Relaxed structures from a DFT study of a vacancy of Si in SiC (P63mc)

They can include metastable forms and reference structures, such as a clean host or a free molecule. Learned potentials proposed many of the starting structures, and made any amorphous part.

A periodic cell (C80Si79, charge -2, net moment 2 μB), relaxed in HSE06:
159
Lattice="-6.1558 10.6622 0 7.6948 -2.6655 -10.0772 -12.3116 -5.3311 0" pbc="T T T"
Si -3.079 -5.325 -10.076
Si -7.689 -2.659 -10.073
Si -1.545 -2.659 -10.072
Si -9.229 0.006 -10.071
Si -0.005 0.006 -10.071
Si -4.617 2.648 -10.065
Si -7.693 2.658 -10.071
Si -1.539 2.656 -10.069
Si -6.153 -0.004 -10.01
Si -3.08 -0.004 -10.008
C -4.619 -2.844 -8.251
C -6.162 -5.336 -8.188
C -3.069 -5.328 -8.187
C -7.706 -2.663 -8.19
C -1.526 -2.663 -8.189
C 1.545 -2.667 -8.191
C 4.615 -2.668 -8.191
C -9.268 -0.004 -8.186
C -6.269 0.038 -8.21
C -2.963 0.041 -8.209
C 0.035 -0.006 -8.185
C 3.089 0 -8.19
C -10.773 2.673 -8.19
C -7.696 2.68 -8.185
C -4.617 2.655 -8.186
C -1.535 2.684 -8.184
C 1.535 2.667 -8.19
C -6.151 5.331 -8.189
C -3.083 5.329 -8.19
C -0.011 5.34 -8.19
Si -4.613 -6.209 -7.563
Si 0 -3.552 -7.564
Si -6.167 -3.536 -7.557
Si -3.068 -3.532 -7.557
Si -7.672 -0.865 -7.575
Si -1.562 -0.864 -7.575
Si 1.55 -0.885 -7.563
Si 4.62 -0.89 -7.562
Si -6.152 1.717 -7.575
Si -3.08 1.719 -7.576
Si -9.228 1.774 -7.567
Si -0.006 1.772 -7.568
Si 3.079 1.783 -7.565
Si -7.694 4.439 -7.564
Si -4.619 4.422 -7.564
Si -1.542 4.442 -7.563
Si 1.527 4.447 -7.564
Si -3.079 7.103 -7.562
Si 0.002 7.112 -7.562
C -7.694 -6.221 -5.665
C -9.235 -3.553 -5.667
C -6.163 -3.557 -5.662
C -3.072 -3.553 -5.664
C -10.78 -0.887 -5.665
C -7.71 -0.888 -5.666
C -1.524 -0.888 -5.666
C 1.547 -0.889 -5.665
C -12.311 1.781 -5.666
C -9.236 1.779 -5.666
C -6.159 1.781 -5.668
C -3.074 1.782 -5.668
C 0.001 1.778 -5.666
C -10.771 4.447 -5.665
C -7.694 4.445 -5.665
C -4.617 4.441 -5.665
C -1.539 4.447 -5.665
C -6.153 7.108 -5.666
C -3.077 7.108 -5.665
C -4.618 -0.891 -5.471
Si -4.617 -2.672 -5.052
Si -6.166 0.003 -5.068
Si -3.069 0.003 -5.07
Si -4.617 2.656 -5.052
Si -9.231 -5.328 -5.042
Si -6.156 -5.329 -5.039
Si -7.696 -2.657 -5.045
Si -1.537 -2.657 -5.046
Si -9.235 0 -5.045
Si 0.001 -0.001 -5.046
Si -13.85 2.666 -5.038
Si -10.77 2.669 -5.04
Si -7.689 2.664 -5.048
Si -1.544 2.664 -5.05
Si 1.537 2.667 -5.046
Si -9.23 5.336 -5.044
Si -6.155 5.33 -5.044
Si -3.08 5.329 -5.042
Si -0.002 5.334 -5.04
Si -4.616 7.997 -5.043
C -9.231 -5.328 -3.156
C -10.771 -2.663 -3.156
C -7.696 -2.665 -3.152
C -12.313 0.005 -3.152
C -9.238 0.004 -3.152
C 0.005 0.003 -3.152
C -13.851 2.667 -3.153
C -10.773 2.669 -3.153
C -7.695 2.667 -3.157
C -4.616 2.666 -3.155
C -1.537 2.668 -3.156
C -9.233 5.333 -3.155
C -6.156 5.332 -3.153
C -3.079 5.333 -3.153
C -7.693 7.998 -3.153
C -4.618 7.997 -3.156
C -4.617 -2.677 -3.144
C -6.165 0.005 -3.149
C -3.068 0.005 -3.15
C -12.312 5.327 -3.149
Si -10.769 -4.44 -2.519
Si -7.692 -4.443 -2.516
Si -12.311 -1.775 -2.524
Si -9.233 -1.773 -2.52
Si -6.154 -1.774 -2.526
Si -3.08 -1.774 -2.527
Si -13.852 0.894 -2.511
Si -10.772 0.896 -2.51
Si -7.697 0.892 -2.518
Si -4.617 0.886 -2.53
Si -1.536 0.892 -2.521
Si -12.312 3.55 -2.499
Si -15.391 3.557 -2.516
Si -9.231 3.556 -2.516
Si -6.156 3.552 -2.522
Si -3.078 3.554 -2.523
Si -10.773 6.214 -2.512
Si -7.696 6.221 -2.52
Si -4.617 6.221 -2.519
Si -6.155 8.888 -2.521
C -10.77 -4.438 -0.626
C -12.31 -1.778 -0.639
C -9.232 -1.775 -0.626
C -6.156 -1.777 -0.627
C -13.854 0.892 -0.627
C -10.77 0.892 -0.625
C -7.696 0.891 -0.623
C -4.617 0.889 -0.629
C -1.537 0.892 -0.624
C -12.312 3.546 -0.615
C -15.394 3.557 -0.641
C -9.229 3.556 -0.64
C -6.153 3.555 -0.628
C -3.077 3.556 -0.628
C -13.849 6.218 -0.624
C -10.773 6.214 -0.62
C -7.695 6.222 -0.626
C -4.617 6.222 -0.626
C -9.236 8.885 -0.628
C -6.158 8.888 -0.627
Si -12.309 -5.327 -0.001
Si -13.846 -2.659 0
Si -7.695 -2.669 0
Si -12.312 0.018 -0.001
Si -6.158 0.002 -0.004
Si -3.078 0.001 -0.005
Si -4.614 2.668 -0.003
Si -6.155 5.333 -0.001
Si -10.775 7.991 -0.002
Si -7.696 7.999 -0.001

A periodic cell (C80Si79, charge -1, net moment 3 μB), relaxed in HSE06:
159
Lattice="-6.1558 10.6622 0 7.6948 -2.6655 -10.0772 -12.3116 -5.3311 0" pbc="T T T"
Si -0.002 -5.319 -10.075
Si -1.531 -2.673 -10.075
Si 4.608 -2.672 -10.073
Si 0.012 -0.007 -10.074
Si 3.067 -0.004 -10.074
Si -3.078 5.345 -10.074
C -6.158 -5.332 -8.189
C -3.081 -5.333 -8.19
C -7.696 -2.663 -8.189
C -4.62 -2.667 -8.19
C -1.545 -2.668 -8.188
C 4.622 -2.668 -8.185
C -9.234 0 -8.19
C -6.155 0.002 -8.193
C -3.076 0 -8.191
C 0 0.005 -8.187
C 3.078 0.005 -8.186
C -10.771 2.664 -8.188
C -7.696 2.664 -8.19
C -4.616 2.668 -8.191
C -1.537 2.667 -8.188
C 1.538 2.667 -8.19
C -6.161 5.329 -8.188
C -3.073 5.33 -8.187
C 0.001 5.331 -8.189
C 1.539 -2.665 -8.032
Si -4.619 -6.22 -7.559
Si -6.158 -3.555 -7.559
Si -3.078 -3.554 -7.56
Si 0.001 -3.553 -7.572
Si -7.694 -0.887 -7.56
Si -4.616 -0.888 -7.562
Si -1.534 -0.892 -7.563
Si 1.539 -0.89 -7.57
Si 4.612 -0.891 -7.56
Si -9.233 1.777 -7.558
Si -6.154 1.779 -7.561
Si -3.077 1.778 -7.561
Si -0.001 1.776 -7.558
Si 3.077 1.777 -7.559
Si -7.695 4.443 -7.56
Si -4.617 4.449 -7.563
Si -1.54 4.443 -7.558
Si 1.538 4.442 -7.56
Si -3.08 7.11 -7.57
Si 0 7.109 -7.558
C -7.695 -6.219 -5.662
C -9.235 -3.551 -5.665
C -6.158 -3.554 -5.665
C -3.08 -3.555 -5.667
C -10.774 -0.889 -5.666
C -7.694 -0.887 -5.667
C -4.617 -0.888 -5.669
C -1.537 -0.89 -5.667
C 1.539 -0.877 -5.657
C -12.308 1.776 -5.661
C -9.233 1.776 -5.664
C -6.155 1.778 -5.668
C -3.078 1.777 -5.666
C -0.002 1.779 -5.662
C -10.774 4.442 -5.663
C -7.697 4.442 -5.667
C -4.617 4.446 -5.667
C -1.538 4.441 -5.662
C -6.166 7.103 -5.658
C -3.067 7.103 -5.656
Si -4.617 7.997 -5.057
Si -6.157 -5.33 -5.038
Si -7.697 -2.664 -5.041
Si -4.616 -2.665 -5.042
Si -1.54 -2.668 -5.04
Si -9.234 -0.002 -5.041
Si -6.155 0.001 -5.039
Si -3.076 -0.002 -5.043
Si 0.001 0.001 -5.039
Si 3.076 0.002 -5.039
Si -10.771 2.665 -5.037
Si -7.693 2.667 -5.041
Si -4.618 2.669 -5.043
Si -1.541 2.665 -5.038
Si 1.538 2.665 -5.039
Si -9.234 5.331 -5.039
Si -6.158 5.332 -5.04
Si -3.077 5.332 -5.039
Si 0 5.33 -5.039
Si -1.538 7.995 -5.038
C -10.776 -2.666 -3.15
C -7.699 -2.664 -3.16
C -4.614 -2.663 -3.161
C -9.235 -0.004 -3.16
C -3.078 -0.004 -3.161
C -7.692 2.668 -3.161
C -4.62 2.668 -3.161
C -9.234 5.331 -3.151
C -6.156 5.33 -3.15
C -7.696 7.997 -3.15
C -4.616 7.997 -3.157
C -9.232 -5.329 -3.149
C -12.312 -0.001 -3.15
C -6.156 0.001 -3.15
C -0.003 0 -3.149
C -13.847 2.668 -3.148
C -10.77 2.665 -3.148
C -1.543 2.664 -3.148
C -12.311 5.334 -3.149
C -3.078 5.33 -3.149
Si -10.774 -4.444 -2.52
Si -7.694 -4.436 -2.515
Si -12.315 -1.779 -2.519
Si -9.233 -1.776 -2.521
Si -6.156 -1.772 -2.513
Si -3.081 -1.775 -2.521
Si -13.851 0.889 -2.52
Si -10.768 0.885 -2.516
Si -7.692 0.886 -2.513
Si -4.62 0.887 -2.514
Si -1.546 0.885 -2.515
Si -15.39 3.555 -2.523
Si -12.308 3.557 -2.517
Si -9.227 3.552 -2.516
Si -6.156 3.551 -2.521
Si -3.085 3.551 -2.515
Si -10.771 6.227 -2.516
Si -7.694 6.22 -2.52
Si -4.618 6.221 -2.523
Si -6.155 8.884 -2.523
C -6.157 -1.935 -0.681
C -7.834 0.967 -0.681
C -4.477 0.97 -0.681
C -10.771 -4.445 -0.625
C -12.317 -1.779 -0.624
C -9.242 -1.781 -0.627
C -13.853 0.893 -0.625
C -10.786 0.883 -0.622
C -1.528 0.883 -0.621
C -15.391 3.551 -0.626
C -12.309 3.557 -0.624
C -9.232 3.564 -0.622
C -6.156 3.56 -0.626
C -3.078 3.567 -0.621
C -13.859 6.212 -0.622
C -10.763 6.218 -0.622
C -7.692 6.222 -0.625
C -4.618 6.222 -0.626
C -9.228 8.883 -0.626
C -6.153 8.884 -0.626
Si -10.775 -2.667 -0.004
Si -12.318 -0.001 -0.002
Si -13.848 2.669 -0.004
Si -10.767 2.663 -0.005
Si -1.546 2.662 -0.003
Si -15.39 5.328 -0.003
Si -12.309 5.339 -0.005
Si -9.232 5.333 -0.001
Si -6.156 5.331 -0.004
Si -3.079 5.336 -0.002
Si -7.695 7.998 -0.003
Si -4.617 7.996 -0.003
Si -6.152 10.661 -0.002

A periodic cell (C80Si79, charge -3, net moment 1 μB), relaxed in HSE06:
159
Lattice="-6.1558 10.6622 0 7.6948 -2.6655 -10.0772 -12.3116 -5.3311 0" pbc="T T T"
Si -0.011 -5.307 -10.07
Si -3.069 5.362 -10.067
C -6.158 -5.333 -8.187
C -3.081 -5.331 -8.191
C -7.698 -2.663 -8.188
C -4.624 -2.667 -8.188
C -1.543 -2.667 -8.193
C 4.621 -2.666 -8.187
C -9.234 -0.001 -8.19
C -6.156 0.003 -8.194
C -3.076 0.001 -8.191
C 0.002 -0.005 -8.194
C 3.077 -0.005 -8.191
C -10.767 2.663 -8.185
C -7.695 2.665 -8.189
C -4.614 2.671 -8.19
C -1.536 2.67 -8.186
C 1.537 2.662 -8.192
C -6.161 5.334 -8.186
C -3.072 5.335 -8.182
C 0.001 5.332 -8.189
C 1.54 -2.68 -8.02
Si -4.619 -6.219 -7.56
Si -6.16 -3.557 -7.561
Si -3.068 -3.547 -7.567
Si 0.037 -3.526 -7.572
Si -7.694 -0.889 -7.56
Si -4.613 -0.888 -7.563
Si -1.524 -0.897 -7.57
Si 1.539 -0.943 -7.584
Si 4.603 -0.897 -7.566
Si -9.233 1.777 -7.556
Si -6.152 1.781 -7.56
Si -3.074 1.778 -7.562
Si 0 1.758 -7.567
Si 3.073 1.758 -7.569
Si -1.544 4.447 -7.557
Si 1.535 4.437 -7.563
Si -7.69 4.451 -7.561
Si -4.616 4.46 -7.564
Si -3.115 7.136 -7.569
Si -0.01 7.115 -7.562
C -7.696 -6.221 -5.659
C -9.236 -3.552 -5.668
C -6.159 -3.554 -5.665
C -3.083 -3.556 -5.668
C -10.775 -0.891 -5.67
C -7.693 -0.886 -5.67
C -4.618 -0.887 -5.673
C -1.535 -0.892 -5.668
C 1.539 -0.863 -5.65
C -12.304 1.776 -5.66
C -9.231 1.774 -5.664
C -6.154 1.779 -5.671
C -3.079 1.777 -5.667
C -0.004 1.777 -5.664
C -10.774 4.441 -5.661
C -7.699 4.441 -5.668
C -4.617 4.45 -5.667
C -1.537 4.439 -5.659
C -6.184 7.093 -5.645
C -3.048 7.093 -5.641
Si -4.617 7.995 -5.091
Si -6.16 -5.331 -5.038
Si -7.701 -2.663 -5.044
Si -4.615 -2.663 -5.044
Si -1.539 -2.671 -5.036
Si -9.235 -0.005 -5.038
Si -6.154 0.005 -5.027
Si -3.073 -0.006 -5.04
Si 0.005 -0.002 -5.038
Si 3.07 0.001 -5.039
Si -10.768 2.662 -5.034
Si -7.691 2.667 -5.036
Si -4.618 2.672 -5.038
Si -1.542 2.662 -5.036
Si 1.535 2.662 -5.042
Si -9.233 5.333 -5.038
Si -6.162 5.336 -5.034
Si -3.074 5.336 -5.032
Si 0 5.33 -5.037
Si -1.538 7.99 -5.034
C -10.778 -2.668 -3.152
C -7.7 -2.663 -3.165
C -4.614 -2.661 -3.165
C -9.24 -0.01 -3.17
C -6.157 0.011 -3.157
C -3.075 -0.009 -3.17
C -7.689 2.67 -3.168
C -4.623 2.67 -3.169
C -4.615 7.997 -3.165
C -9.228 -5.327 -3.146
C -12.314 -0.001 -3.149
C -0.004 0.001 -3.145
C -13.842 2.67 -3.141
C -10.767 2.664 -3.145
C -1.547 2.661 -3.146
C -12.308 5.336 -3.147
C -9.234 5.332 -3.15
C -6.156 5.327 -3.145
C -3.079 5.325 -3.142
C -7.698 7.998 -3.145
Si -10.775 -4.445 -2.519
Si -7.693 -4.432 -2.514
Si -12.32 -1.78 -2.517
Si -9.234 -1.771 -2.521
Si -6.157 -1.755 -2.528
Si -3.081 -1.768 -2.518
Si -13.854 0.888 -2.516
Si -10.762 0.882 -2.504
Si -7.704 0.891 -2.471
Si -4.608 0.891 -2.47
Si -1.553 0.88 -2.503
Si -9.218 3.547 -2.504
Si -6.155 3.542 -2.516
Si -3.094 3.543 -2.502
Si -15.392 3.554 -2.526
Si -12.304 3.558 -2.512
Si -10.768 6.233 -2.514
Si -7.692 6.22 -2.517
Si -4.619 6.221 -2.524
Si -6.153 8.884 -2.525
C -6.158 -1.969 -0.701
C -7.858 0.965 -0.701
C -4.455 0.966 -0.7
C -10.761 -4.442 -0.623
C -12.32 -1.778 -0.623
C -9.247 -1.774 -0.629
C -13.862 0.901 -0.622
C -10.814 0.881 -0.615
C -1.501 0.878 -0.613
C -6.156 3.549 -0.628
C -15.392 3.553 -0.626
C -12.308 3.565 -0.62
C -9.235 3.583 -0.616
C -3.075 3.582 -0.613
C -13.856 6.218 -0.62
C -10.763 6.232 -0.62
C -7.691 6.224 -0.622
C -4.623 6.222 -0.625
C -9.222 8.892 -0.626
C -6.149 8.885 -0.625
Si -10.773 -2.659 -0.006
Si -12.328 0.003 -0.002
Si -9.203 0.03 -0.021
Si -3.111 0.031 -0.018
Si -7.69 2.607 -0.023
Si -4.621 2.607 -0.022
Si -13.847 2.673 -0.006
Si -10.76 2.663 -0.008
Si -1.552 2.658 -0.007
Si -18.455 5.334 -0.001
Si -15.386 5.331 -0.003
Si -12.305 5.347 -0.003
Si -9.234 5.337 -0.001
Si -6.158 5.312 -0.009
Si -3.082 5.336 -0.003
Si -7.697 8.003 -0.006
Si -4.619 7.993 -0.005
